Relaxed point defects in BaEr2Se4 (Pnma)

Each is one defect in a periodic cell, named by the atoms that it adds and removes. Nearby atoms may have rearranged, and its site needn't be the most stable one. Unless it was free, the lattice is the bulk crystal's, which may come from another functional.

Ba in place of one Se atom (Ba13Er24Se47, charge +4), loosely relaxed in r2SCAN+rVV10:
84
Lattice="0 -12.4073 0 -12.664 0 0 0 0 -14.9639" pbc="T T T"
Se -4.694 -11.374 -14.647
Se -4.683 -7.224 -14.648
Se -4.681 -3.117 -14.649
Se -1.065 -11.374 -13.821
Se -1.062 -7.258 -13.676
Se -1.06 -3.079 -13.675
Er -7.277 -11.373 -13.557
Er -7.255 -7.215 -13.527
Er -7.254 -3.124 -13.527
Er -11.838 -9.322 -13.402
Er -11.836 -1.015 -13.401
Er -11.848 -5.169 -13.308
Se -10.002 -11.374 -12.654
Se -10.006 -7.215 -12.699
Se -10.005 -3.125 -12.703
Ba -3.3 -9.298 -12.549
Ba -3.289 -5.17 -12.465
Ba -3.301 -1.045 -12.548
Se -6.591 -9.305 -11.766
Se -6.59 -1.032 -11.765
Se -6.602 -5.168 -11.72
Se -0.216 -5.168 -10.653
Se -0.139 -9.423 -10.624
Se -0.138 -0.913 -10.622
Ba -9.475 -9.145 -10.288
Ba -9.472 -1.199 -10.29
Se -3.908 -11.374 -9.968
Ba -9.599 -5.17 -9.978
Se -3.667 -7.288 -9.825
Se -3.666 -3.052 -9.823
Er -1.386 -11.373 -9.121
Er -5.585 -9.227 -9.131
Er -5.469 -5.17 -9.119
Er -5.585 -1.114 -9.132
Er -0.943 -7.26 -8.967
Er -0.942 -3.077 -8.966
Se -7.421 -7.202 -8.655
Se -7.42 -3.138 -8.654
Se -7.639 -11.375 -8.599
Se -11.017 -7.4 -7.758
Se -11.017 -2.933 -7.751
Ba -10.571 -11.386 -7.376
Se -1.371 -9.432 -7.083
Se -1.54 -5.168 -7.146
Se -1.367 -0.905 -7.079
Se -5.235 -9.303 -6.385
Se -5.271 -5.172 -6.355
Se -5.235 -1.036 -6.385
Er -11.598 -5.17 -6.096
Er -7.155 -7.216 -5.877
Er -7.154 -3.124 -5.876
Er -6.988 -11.373 -5.795
Er -11.82 -8.886 -5.517
Er -11.822 -1.453 -5.504
Se -9.035 -9.378 -5.188
Se -9.034 -0.964 -5.182
Se -8.947 -5.169 -5.081
Ba -3.043 -11.372 -4.995
Ba -3.089 -7.214 -5.02
Ba -3.094 -3.126 -5.019
Se -12.233 -11.371 -4.345
Se -12.464 -6.888 -4.06
Se -12.468 -3.459 -4.058
Se -6.061 -7.262 -3.288
Se -6.061 -3.08 -3.287
Se -6.018 -11.375 -3.248
Se -2.582 -9.308 -2.46
Se -2.58 -1.03 -2.464
Ba -9.349 -11.371 -2.412
Ba -9.376 -7.201 -2.389
Se -2.666 -5.171 -2.388
Ba -9.377 -3.138 -2.388
Er -0.814 -11.373 -1.618
Er -5.299 -9.291 -1.514
Er -0.928 -7.217 -1.471
Er -5.346 -5.171 -1.543
Er -0.93 -3.124 -1.47
Er -5.299 -1.051 -1.513
Se -11.623 -9.281 -1.209
Se -11.624 -1.06 -1.21
Se -11.65 -5.17 -1.072
Se -7.882 -9.291 -0.393
Se -7.897 -5.169 -0.381
Se -7.882 -1.048 -0.395

Ba in place of one Se atom (Ba13Er24Se47, charge +3, atomic moments summing to 0.4 μB), relaxed in r2SCAN+rVV10:
84
Lattice="0 -12.4073 0 -12.664 0 0 0 0 -14.9639" pbc="T T T"
Se -4.285 -11.374 -14.713
Se -4.778 -7.262 -14.567
Se -4.778 -3.08 -14.566
Ba -9.998 -11.379 -14.069
Se -1.282 -7.056 -13.868
Se -1.285 -3.285 -13.87
Se -0.856 -11.373 -13.675
Er -6.625 -11.372 -13.553
Er -7.335 -7.236 -13.456
Er -7.335 -3.105 -13.456
Er -11.868 -5.168 -13.31
Er -12.235 -8.918 -13.21
Er -12.244 -1.42 -13.215
Se -10.091 -7.308 -12.589
Se -10.093 -3.021 -12.592
Ba -3.299 -9.266 -12.365
Ba -3.45 -5.171 -12.378
Ba -3.3 -1.075 -12.364
Se -6.687 -9.346 -11.714
Se -6.727 -5.17 -11.691
Se -6.688 -0.993 -11.715
Se -0.336 -5.168 -10.719
Se -0.358 -9.304 -10.639
Se -0.356 -1.032 -10.641
Se -3.757 -11.374 -9.852
Ba -9.669 -9.295 -9.856
Ba -9.661 -5.168 -9.91
Ba -9.671 -1.043 -9.858
Se -3.758 -7.236 -9.811
Se -3.757 -3.103 -9.812
Er -5.554 -9.303 -9.051
Er -5.573 -5.169 -9.056
Er -5.556 -1.037 -9.053
Er -1.072 -11.372 -8.873
Er -1.036 -7.205 -8.907
Er -1.035 -3.131 -8.908
Se -7.436 -11.373 -8.63
Se -7.442 -7.242 -8.625
Se -7.444 -3.095 -8.626
Se -11.127 -11.373 -7.821
Se -11.107 -7.232 -7.818
Se -11.108 -3.105 -7.818
Se -1.607 -9.291 -7.065
Se -1.583 -5.168 -7.053
Se -1.606 -1.047 -7.065
Se -5.263 -9.296 -6.311
Se -5.277 -5.17 -6.316
Se -5.262 -1.044 -6.313
Er -11.684 -9.31 -5.963
Er -11.638 -5.169 -5.957
Er -11.683 -1.029 -5.963
Er -7.11 -11.374 -5.888
Er -7.157 -7.228 -5.862
Er -7.157 -3.11 -5.862
Se -8.947 -9.299 -5.132
Se -8.946 -1.04 -5.13
Ba -3.044 -11.374 -5.002
Ba -3.066 -7.226 -5.007
Se -8.943 -5.169 -5.038
Ba -3.065 -3.112 -5.007
Se -12.344 -11.374 -4.159
Se -12.325 -7.246 -4.2
Se -12.324 -3.094 -4.2
Se -5.986 -11.375 -3.238
Se -6.038 -7.231 -3.222
Se -6.038 -3.112 -3.221
Ba -9.338 -11.372 -2.717
Ba -9.354 -7.255 -2.455
Ba -9.354 -3.081 -2.454
Se -2.546 -9.292 -2.404
Se -2.618 -5.172 -2.37
Se -2.546 -1.05 -2.404
Er -0.788 -7.194 -1.676
Er -0.789 -3.152 -1.678
Er -0.826 -11.376 -1.557
Er -5.226 -9.263 -1.568
Er -5.225 -1.079 -1.566
Er -5.338 -5.171 -1.453
Se -11.565 -5.172 -1.102
Se -11.559 -9.3 -0.99
Se -11.559 -1.045 -0.992
Se -7.804 -9.438 -0.327
Se -7.934 -5.17 -0.337
Se -7.802 -0.905 -0.328

Er in place of one Se atom (Ba12Er25Se47, charge +1), relaxed in r2SCAN+rVV10:
84
Lattice="0 -12.4073 0 -12.664 0 0 0 0 -14.9639" pbc="T T T"
Er -10.023 -11.381 -14.7
Se -4.579 -11.378 -14.613
Se -4.808 -7.269 -14.573
Se -4.8 -3.077 -14.573
Se -0.968 -11.378 -13.762
Se -1.18 -7.177 -13.818
Se -1.177 -3.168 -13.819
Er -7.376 -7.226 -13.458
Er -7.371 -3.114 -13.459
Er -6.976 -11.379 -13.343
Er -11.877 -5.175 -13.339
Er -12.066 -9.111 -13.184
Er -12.064 -1.238 -13.181
Se -10.084 -7.249 -12.557
Se -10.083 -3.099 -12.557
Ba -3.372 -5.178 -12.457
Ba -3.297 -9.292 -12.426
Ba -3.297 -1.055 -12.433
Se -6.624 -9.245 -11.668
Se -6.689 -5.168 -11.703
Se -6.627 -1.098 -11.661
Se -0.334 -5.171 -10.714
Se -0.332 -9.313 -10.637
Se -0.337 -1.028 -10.637
Ba -9.616 -9.314 -9.96
Ba -9.618 -1.013 -9.964
Se -3.73 -11.379 -9.856
Ba -9.64 -5.173 -9.941
Se -3.723 -7.226 -9.838
Se -3.724 -3.117 -9.843
Er -5.501 -9.293 -9.057
Er -5.548 -5.172 -9.076
Er -5.503 -1.056 -9.051
Er -1.051 -11.374 -8.884
Er -1.023 -7.203 -8.914
Er -1.021 -3.138 -8.912
Se -7.396 -11.374 -8.664
Se -7.421 -7.244 -8.616
Se -7.426 -3.101 -8.621
Se -11.097 -11.372 -7.853
Se -11.085 -7.236 -7.84
Se -11.079 -3.106 -7.844
Se -1.608 -9.294 -7.067
Se -1.61 -1.044 -7.066
Se -1.575 -5.171 -7.04
Se -5.234 -9.293 -6.306
Se -5.223 -5.175 -6.316
Se -5.227 -1.041 -6.298
Er -11.68 -9.295 -6.007
Er -11.631 -5.167 -5.964
Er -11.68 -1.045 -6.011
Er -7.08 -11.373 -5.933
Er -7.119 -7.213 -5.859
Er -7.112 -3.125 -5.864
Se -8.931 -9.28 -5.219
Se -8.929 -1.064 -5.215
Ba -3.045 -11.368 -4.953
Se -8.926 -5.165 -5.049
Ba -3.039 -3.106 -4.951
Ba -3.041 -7.24 -4.95
Se -12.351 -11.376 -4.213
Se -12.318 -7.256 -4.193
Se -12.317 -3.083 -4.19
Se -6.028 -11.378 -3.248
Se -6.037 -7.26 -3.214
Se -6.038 -3.089 -3.214
Ba -9.352 -11.366 -2.921
Ba -9.356 -7.259 -2.462
Ba -9.356 -3.079 -2.459
Se -2.58 -1.044 -2.359
Se -2.584 -9.299 -2.349
Se -2.605 -5.175 -2.344
Er -0.792 -11.379 -1.589
Er -0.779 -7.219 -1.619
Er -0.783 -3.134 -1.617
Er -5.29 -9.317 -1.492
Er -5.348 -5.174 -1.456
Er -5.291 -1.031 -1.494
Se -11.547 -5.172 -1.132
Se -11.507 -9.333 -1.02
Se -11.505 -1.011 -1.025
Se -7.944 -5.171 -0.357
Se -7.941 -9.463 -0.292
Se -7.937 -0.888 -0.305

Er in place of one Se atom (Ba12Er25Se47, charge +3), loosely relaxed in r2SCAN+rVV10:
84
Lattice="0 -12.4073 0 -12.664 0 0 0 0 -14.9639" pbc="T T T"
Er -10.031 -11.372 -14.75
Se -4.545 -11.377 -14.609
Se -4.814 -7.275 -14.577
Se -4.814 -3.07 -14.576
Se -0.965 -11.378 -13.758
Se -1.154 -7.181 -13.831
Se -1.151 -3.16 -13.832
Er -7.37 -7.219 -13.435
Er -7.369 -3.127 -13.433
Er -6.909 -11.377 -13.339
Er -11.864 -5.171 -13.306
Er -12.064 -9.119 -13.15
Er -12.06 -1.224 -13.149
Se -10.08 -7.266 -12.551
Ba -3.369 -5.172 -12.456
Se -10.079 -3.079 -12.548
Ba -3.282 -9.279 -12.419
Ba -3.282 -1.069 -12.418
Se -6.624 -9.254 -11.674
Se -6.683 -5.174 -11.702
Se -6.622 -1.091 -11.672
Se -0.33 -5.172 -10.717
Se -0.32 -9.319 -10.628
Se -0.322 -1.022 -10.631
Se -3.724 -11.375 -9.878
Ba -9.614 -9.316 -9.912
Se -3.716 -7.228 -9.851
Ba -9.636 -5.17 -9.912
Se -3.716 -3.118 -9.851
Ba -9.615 -1.029 -9.91
Er -5.491 -9.291 -9.052
Er -5.532 -5.172 -9.073
Er -5.488 -1.054 -9.054
Er -1.055 -11.376 -8.879
Er -1.019 -7.201 -8.913
Er -1.018 -3.14 -8.916
Se -7.385 -11.376 -8.676
Se -7.41 -7.241 -8.625
Se -7.409 -3.102 -8.625
Se -11.101 -11.375 -7.839
Se -11.083 -7.234 -7.829
Se -11.086 -3.109 -7.828
Se -1.617 -9.292 -7.073
Se -1.615 -1.052 -7.072
Se -1.573 -5.169 -7.043
Se -5.238 -9.292 -6.301
Se -5.236 -5.171 -6.313
Se -5.237 -1.052 -6.302
Er -7.076 -11.375 -5.954
Er -11.693 -9.302 -6.001
Er -11.635 -5.173 -5.952
Er -11.691 -1.04 -6.001
Er -7.125 -7.213 -5.868
Er -7.125 -3.128 -5.867
Se -8.935 -9.277 -5.231
Se -8.935 -1.064 -5.228
Ba -3.049 -11.375 -4.997
Ba -3.048 -7.231 -4.984
Se -8.932 -5.171 -5.041
Ba -3.049 -3.111 -4.982
Se -12.37 -11.375 -4.194
Se -12.324 -7.266 -4.18
Se -12.322 -3.079 -4.181
Se -6.015 -11.377 -3.252
Se -6.053 -7.259 -3.206
Se -6.054 -3.085 -3.205
Ba -9.315 -11.372 -2.966
Ba -9.354 -7.258 -2.477
Ba -9.353 -3.081 -2.475
Se -2.589 -9.289 -2.361
Se -2.589 -1.056 -2.36
Se -2.619 -5.172 -2.337
Er -0.877 -11.376 -1.596
Er -0.8 -7.191 -1.637
Er -0.798 -3.151 -1.637
Er -5.29 -9.305 -1.512
Er -5.368 -5.171 -1.455
Er -5.291 -1.039 -1.511
Se -11.562 -5.173 -1.117
Se -11.509 -9.378 -1.035
Se -11.506 -0.966 -1.035
Se -7.948 -9.49 -0.286
Se -7.959 -5.172 -0.345
Se -7.949 -0.854 -0.281

Er in place of one Se atom (Ba12Er25Se47, charge +5), relaxed in r2SCAN+rVV10:
84
Lattice="0 -12.4073 0 -12.664 0 0 0 0 -14.9639" pbc="T T T"
Se -4.712 -11.375 -14.623
Se -4.718 -7.224 -14.627
Se -4.719 -3.119 -14.627
Se -1.101 -11.375 -13.8
Se -1.085 -7.261 -13.725
Se -1.085 -3.081 -13.726
Er -7.308 -11.374 -13.535
Er -7.301 -7.23 -13.504
Er -7.301 -3.111 -13.504
Er -11.856 -9.316 -13.416
Er -11.857 -1.026 -13.415
Er -11.865 -5.17 -13.35
Se -10.04 -11.376 -12.67
Se -10.045 -7.23 -12.691
Se -10.044 -3.112 -12.691
Ba -3.322 -9.305 -12.529
Ba -3.304 -5.173 -12.498
Ba -3.321 -1.041 -12.529
Se -6.661 -9.33 -11.721
Se -6.638 -5.17 -11.735
Se -6.661 -1.009 -11.72
Se -0.24 -9.398 -10.683
Se -0.263 -5.172 -10.711
Se -0.245 -0.944 -10.683
Ba -9.592 -9.196 -10.229
Ba -9.594 -1.149 -10.227
Ba -9.617 -5.17 -10.039
Se -3.937 -11.376 -9.906
Se -3.721 -7.262 -9.862
Se -3.72 -3.082 -9.862
Er -5.585 -9.176 -9.159
Er -5.538 -5.17 -9.157
Er -5.585 -1.168 -9.161
Er -1.362 -11.374 -9.116
Er -1.004 -7.238 -9.021
Er -1.003 -3.105 -9.022
Se -7.463 -7.213 -8.639
Se -7.463 -3.128 -8.638
Se -7.89 -11.375 -8.406
Se -11.043 -7.346 -7.844
Se -11.044 -3 -7.846
Se -1.558 -5.173 -7.164
Se -1.516 -9.361 -7.136
Se -1.517 -0.982 -7.135
Er -9.933 -11.368 -6.572
Se -5.203 -9.278 -6.409
Se -5.245 -5.172 -6.387
Se -5.199 -1.064 -6.41
Er -11.618 -5.171 -6.121
Er -7.11 -7.168 -5.881
Er -7.109 -3.175 -5.881
Er -6.761 -11.378 -5.741
Er -11.908 -8.831 -5.739
Er -11.907 -1.51 -5.744
Se -8.988 -9.343 -5.157
Se -8.986 -0.992 -5.164
Se -8.951 -5.169 -5.097
Ba -2.979 -11.373 -5.007
Ba -3.084 -7.199 -5.005
Ba -3.084 -3.145 -5.006
Se -12.061 -11.376 -4.667
Se -12.456 -6.927 -4.111
Se -12.455 -3.414 -4.114
Se -6.071 -7.272 -3.282
Se -6.071 -3.071 -3.282
Se -6.004 -11.375 -3.199
Se -2.583 -9.32 -2.484
Se -2.582 -1.021 -2.487
Ba -9.394 -7.201 -2.381
Se -2.676 -5.171 -2.383
Ba -9.394 -3.138 -2.385
Ba -9.348 -11.373 -2.342
Er -0.878 -11.375 -1.531
Er -5.295 -9.278 -1.477
Er -0.93 -7.222 -1.502
Er -5.369 -5.171 -1.53
Er -0.928 -3.12 -1.504
Er -5.294 -1.065 -1.477
Se -11.652 -9.32 -1.251
Se -11.652 -1.023 -1.25
Se -11.66 -5.171 -1.124
Se -7.894 -9.291 -0.39
Se -7.922 -5.17 -0.366
Se -7.894 -1.05 -0.39

Er in place of one Se atom (Ba12Er25Se47, charge -1), loosely relaxed in r2SCAN+rVV10:
84
Lattice="0 -12.4073 0 -12.664 0 0 0 0 -14.9639" pbc="T T T"
Se -4.809 -11.381 -14.602
Se -4.804 -7.283 -14.56
Se -4.802 -3.098 -14.639
Se -1.13 -11.372 -13.817
Se -1.091 -7.259 -13.829
Se -1.1 -3.108 -13.825
Er -7.418 -3.173 -13.609
Er -7.432 -11.413 -13.54
Er -11.872 -9.315 -13.359
Er -7.371 -7.307 -13.432
Er -11.855 -5.19 -13.392
Er -11.901 -1.024 -13.394
Se -10.114 -11.379 -12.589
Ba -3.28 -5.201 -12.629
Se -10.094 -3.105 -12.615
Ba -3.303 -9.319 -12.471
Se -10.064 -7.258 -12.538
Ba -3.353 -1.047 -12.525
Se -6.714 -1.145 -11.913
Se -6.681 -5.158 -11.738
Se -6.65 -9.503 -11.541
Se -0.225 -5.213 -10.762
Se -0.353 -1.02 -10.753
Se -0.325 -9.307 -10.739
Se -3.531 -3.27 -10.079
Se -3.675 -7.097 -9.952
Ba -9.591 -5.128 -9.987
Ba -9.804 -1.062 -10.026
Ba -9.593 -9.348 -9.916
Er -6.608 -12 -9.796
Se -3.847 -11.338 -9.786
Er -5.533 -5.04 -9.169
Er -1.063 -11.341 -8.988
Er -5.394 -8.986 -8.975
Er -0.989 -7.232 -8.978
Er -0.913 -3.186 -9.026
Se -7.056 -2.604 -8.678
Se -7.414 -7.122 -8.636
Er -4.341 -1.336 -8.386
Se -11.111 -11.391 -7.878
Se -11.068 -7.234 -7.867
Se -11.029 -3.093 -7.844
Se -1.714 -1.068 -7.184
Se -1.639 -9.29 -7.124
Se -1.584 -5.155 -7.121
Se -5.242 -5.082 -6.394
Se -5.269 -9.254 -6.271
Er -7.211 -11.272 -5.985
Er -11.702 -9.301 -6.03
Er -11.677 -5.184 -6.004
Er -11.697 -1.022 -6.01
Er -7.145 -7.161 -5.868
Er -7.153 -3.038 -5.897
Se -5.275 -0.942 -5.903
Se -8.987 -0.978 -5.169
Se -8.98 -9.254 -5.15
Se -8.953 -5.126 -5.131
Ba -3.063 -7.195 -4.989
Ba -3.052 -11.297 -4.91
Ba -3.04 -3.119 -4.897
Se -12.404 -11.372 -4.26
Se -12.393 -3.092 -4.257
Se -12.384 -7.24 -4.25
Se -6.127 -11.309 -3.264
Se -6.047 -7.234 -3.261
Se -6.096 -3.153 -3.239
Ba -9.405 -11.359 -2.524
Ba -9.404 -7.252 -2.516
Ba -9.409 -3.109 -2.525
Se -2.645 -9.283 -2.351
Se -2.643 -1.024 -2.356
Se -2.642 -5.189 -2.337
Er -0.835 -11.369 -1.605
Er -0.812 -7.247 -1.619
Er -0.827 -3.1 -1.615
Er -5.383 -9.316 -1.476
Er -5.374 -5.194 -1.482
Er -5.391 -1.016 -1.54
Se -11.6 -9.316 -1.165
Se -11.594 -5.17 -1.187
Se -11.61 -1.028 -1.184
Se -7.987 -1.047 -0.455
Se -7.976 -9.302 -0.361
Se -7.974 -5.268 -0.386

Er in place of one Se atom (Ba12Er25Se47, charge +2, atomic moments summing to 0.7 μB), loosely relaxed in r2SCAN+rVV10:
84
Lattice="0 -12.4073 0 -12.664 0 0 0 0 -14.9639" pbc="T T T"
Se -4.532 -11.377 -14.657
Er -9.988 -11.396 -14.612
Se -4.804 -7.259 -14.585
Se -4.806 -3.081 -14.583
Se -1.193 -7.141 -13.854
Se -1.195 -3.203 -13.857
Se -1.005 -11.369 -13.762
Er -7.372 -7.232 -13.466
Er -7.372 -3.121 -13.457
Er -6.899 -11.366 -13.307
Er -11.88 -5.166 -13.312
Er -12.107 -9.094 -13.176
Er -12.102 -1.242 -13.194
Se -10.082 -7.251 -12.56
Se -10.081 -3.088 -12.555
Ba -3.379 -5.173 -12.453
Ba -3.306 -9.279 -12.438
Ba -3.299 -1.064 -12.441
Se -6.637 -9.22 -11.658
Se -6.69 -5.178 -11.713
Se -6.64 -1.115 -11.662
Se -0.335 -5.171 -10.711
Se -0.335 -9.323 -10.629
Se -0.33 -1.017 -10.636
Se -3.737 -11.377 -9.869
Ba -9.618 -9.286 -9.927
Ba -9.636 -5.172 -9.928
Ba -9.616 -1.055 -9.92
Se -3.725 -7.225 -9.845
Se -3.725 -3.118 -9.847
Er -5.503 -9.288 -9.056
Er -5.548 -5.172 -9.086
Er -5.505 -1.058 -9.058
Er -1.062 -11.377 -8.878
Er -1.024 -7.205 -8.919
Er -1.021 -3.133 -8.923
Se -7.395 -11.374 -8.666
Se -7.413 -7.239 -8.611
Se -7.415 -3.105 -8.612
Se -11.101 -11.376 -7.846
Se -11.091 -7.23 -7.832
Se -11.092 -3.112 -7.833
Se -1.604 -9.288 -7.067
Se -1.603 -1.054 -7.066
Se -1.565 -5.169 -7.049
Se -5.238 -9.296 -6.308
Se -5.232 -5.171 -6.327
Se -5.236 -1.048 -6.309
Er -11.675 -9.3 -6.002
Er -11.629 -5.171 -5.956
Er -11.674 -1.044 -5.999
Er -7.081 -11.376 -5.935
Er -7.117 -7.212 -5.857
Er -7.118 -3.127 -5.858
Se -8.926 -9.28 -5.206
Se -8.926 -1.061 -5.198
Ba -3.034 -11.375 -4.976
Ba -3.041 -7.23 -4.965
Se -8.927 -5.17 -5.046
Ba -3.039 -3.112 -4.965
Se -12.351 -11.374 -4.216
Se -12.315 -7.261 -4.195
Se -12.314 -3.086 -4.194
Se -6.01 -11.377 -3.258
Se -6.03 -7.254 -3.218
Se -6.033 -3.091 -3.217
Ba -9.326 -11.366 -2.888
Ba -9.349 -7.265 -2.462
Ba -9.354 -3.076 -2.459
Se -2.581 -9.294 -2.351
Se -2.579 -1.051 -2.353
Se -2.6 -5.173 -2.336
Er -0.826 -11.377 -1.594
Er -0.781 -7.212 -1.636
Er -0.78 -3.137 -1.632
Er -5.305 -9.317 -1.495
Er -5.345 -5.172 -1.473
Er -5.298 -1.028 -1.5
Se -11.558 -5.176 -1.111
Se -11.518 -9.375 -1.016
Se -11.532 -0.973 -1.036
Se -7.937 -5.172 -0.364
Se -7.921 -9.479 -0.308
Se -7.917 -0.878 -0.3

Er in place of one Se atom (Ba12Er25Se47, charge +4, atomic moments summing to 0.5 μB), loosely relaxed in r2SCAN+rVV10:
84
Lattice="0 -12.4073 0 -12.664 0 0 0 0 -14.9639" pbc="T T T"
Er -10.084 -11.373 -14.73
Se -4.448 -11.376 -14.636
Se -4.821 -7.283 -14.573
Se -4.821 -3.062 -14.574
Se -1.209 -7.132 -13.862
Se -1.207 -3.209 -13.862
Se -0.801 -11.376 -13.74
Er -6.803 -11.377 -13.389
Er -7.363 -7.219 -13.429
Er -7.362 -3.126 -13.428
Er -11.854 -5.171 -13.309
Er -12.12 -8.983 -13.176
Er -12.118 -1.358 -13.177
Se -10.079 -7.27 -12.537
Se -10.078 -3.072 -12.537
Ba -3.277 -9.276 -12.399
Ba -3.411 -5.172 -12.434
Ba -3.278 -1.071 -12.398
Se -6.653 -9.279 -11.672
Se -6.699 -5.172 -11.688
Se -6.65 -1.066 -11.67
Se -0.326 -5.172 -10.728
Se -0.291 -9.324 -10.641
Se -0.292 -1.017 -10.643
Se -3.725 -11.376 -9.879
Ba -9.635 -5.17 -9.884
Ba -9.611 -9.283 -9.825
Se -3.718 -7.231 -9.846
Se -3.717 -3.114 -9.846
Ba -9.611 -1.061 -9.827
Er -5.525 -5.171 -9.054
Er -5.491 -9.291 -9.046
Er -5.489 -1.053 -9.047
Er -1.055 -11.376 -8.881
Er -1.018 -7.2 -8.918
Er -1.016 -3.141 -8.921
Se -7.385 -11.377 -8.674
Se -7.4 -7.235 -8.62
Se -7.402 -3.107 -8.62
Se -11.109 -11.376 -7.832
Se -11.091 -7.227 -7.815
Se -11.091 -3.116 -7.814
Se -1.615 -9.293 -7.086
Se -1.574 -5.17 -7.054
Se -1.614 -1.051 -7.085
Se -5.239 -9.294 -6.299
Se -5.237 -5.172 -6.3
Se -5.239 -1.05 -6.3
Er -7.072 -11.375 -5.955
Er -11.701 -9.304 -5.998
Er -11.7 -1.039 -5.998
Er -7.126 -7.214 -5.866
Er -11.641 -5.172 -5.947
Er -7.125 -3.128 -5.866
Se -8.94 -9.28 -5.248
Se -8.939 -1.063 -5.244
Ba -3.046 -11.375 -5.01
Ba -3.051 -7.234 -5.006
Se -8.936 -5.171 -5.05
Ba -3.052 -3.108 -5.005
Se -12.369 -11.376 -4.183
Se -12.324 -7.268 -4.185
Se -12.324 -3.076 -4.185
Se -6.012 -11.378 -3.249
Se -6.054 -7.26 -3.206
Se -6.056 -3.084 -3.203
Ba -9.307 -11.371 -2.985
Ba -9.345 -7.254 -2.491
Ba -9.345 -3.085 -2.489
Se -2.583 -9.286 -2.368
Se -2.634 -5.172 -2.357
Se -2.583 -1.061 -2.366
Er -0.81 -7.171 -1.672
Er -0.809 -3.174 -1.672
Er -0.884 -11.377 -1.605
Er -5.28 -9.301 -1.526
Er -5.377 -5.172 -1.454
Er -5.281 -1.043 -1.523
Se -11.56 -5.173 -1.121
Se -11.5 -9.369 -1.026
Se -11.497 -0.976 -1.025
Se -7.972 -9.525 -0.259
Se -7.965 -5.171 -0.336
Se -7.974 -0.821 -0.255

Er in place of one Ba atom (Ba11Er25Se48, charge +1), relaxed in r2SCAN+rVV10:
84
Lattice="0 -12.4073 0 -12.664 0 0 0 0 -14.9639" pbc="T T T"
Se -4.718 -11.377 -14.617
Se -4.724 -7.256 -14.611
Se -4.725 -3.091 -14.61
Se -1.099 -11.375 -13.826
Se -1.095 -7.248 -13.836
Se -1.092 -3.094 -13.836
Er -7.321 -11.375 -13.485
Er -7.332 -7.249 -13.48
Er -7.332 -3.095 -13.479
Er -11.873 -9.308 -13.346
Er -11.873 -5.171 -13.345
Er -11.871 -1.031 -13.344
Se -10.052 -11.373 -12.591
Se -10.057 -7.241 -12.578
Se -10.058 -3.103 -12.578
Ba -3.293 -9.312 -12.477
Ba -3.29 -5.174 -12.487
Ba -3.294 -1.039 -12.476
Se -6.633 -9.311 -11.715
Se -6.644 -5.172 -11.718
Se -6.634 -1.03 -11.714
Se -0.324 -9.308 -10.705
Se -0.33 -5.172 -10.707
Se -0.325 -1.034 -10.706
Ba -9.618 -9.316 -9.957
Ba -9.619 -1.029 -9.958
Se -3.717 -11.376 -9.883
Se -3.726 -7.244 -9.853
Ba -9.622 -5.173 -9.941
Se -3.727 -3.103 -9.853
Er -5.512 -9.326 -9.082
Er -5.54 -5.173 -9.096
Er -5.511 -1.02 -9.083
Er -1.029 -7.248 -8.958
Er -1.029 -3.09 -8.956
Er -1.02 -11.375 -8.945
Se -7.406 -11.375 -8.605
Se -7.402 -7.271 -8.594
Se -7.401 -3.074 -8.596
Se -11.106 -7.269 -7.851
Se -11.081 -11.375 -7.844
Se -11.106 -3.077 -7.85
Se -1.573 -5.171 -7.114
Se -1.658 -9.428 -6.973
Se -1.659 -0.919 -6.976
Se -5.124 -9.408 -6.282
Se -5.255 -5.173 -6.334
Se -5.127 -0.94 -6.282
Er -11.664 -9.316 -5.979
Er -11.645 -5.173 -5.996
Er -11.664 -1.03 -5.981
Er -7.107 -11.376 -5.845
Er -7.108 -7.258 -5.832
Er -7.106 -3.084 -5.833
Se -8.931 -9.324 -5.067
Se -8.916 -5.172 -5.112
Se -8.932 -1.019 -5.068
Er -3.029 -11.367 -4.996
Ba -3.041 -7.208 -5.034
Ba -3.041 -3.134 -5.033
Se -12.536 -11.377 -4.287
Se -12.344 -7.233 -4.238
Se -12.345 -3.112 -4.239
Se -5.814 -11.379 -3.335
Se -6.015 -7.24 -3.247
Se -6.015 -3.108 -3.246
Se -2.635 -9.412 -2.662
Se -2.634 -0.935 -2.658
Ba -9.39 -11.375 -2.463
Ba -9.381 -7.23 -2.468
Ba -9.381 -3.111 -2.468
Se -2.617 -5.173 -2.395
Er -0.819 -7.248 -1.651
Er -0.819 -3.099 -1.651
Er -0.842 -11.378 -1.643
Er -5.302 -9.311 -1.513
Er -5.329 -5.173 -1.485
Er -5.301 -1.037 -1.511
Se -11.613 -9.32 -1.169
Se -11.617 -5.173 -1.161
Se -11.612 -1.026 -1.167
Se -7.897 -9.321 -0.408
Se -7.918 -5.172 -0.368
Se -7.897 -1.023 -0.407
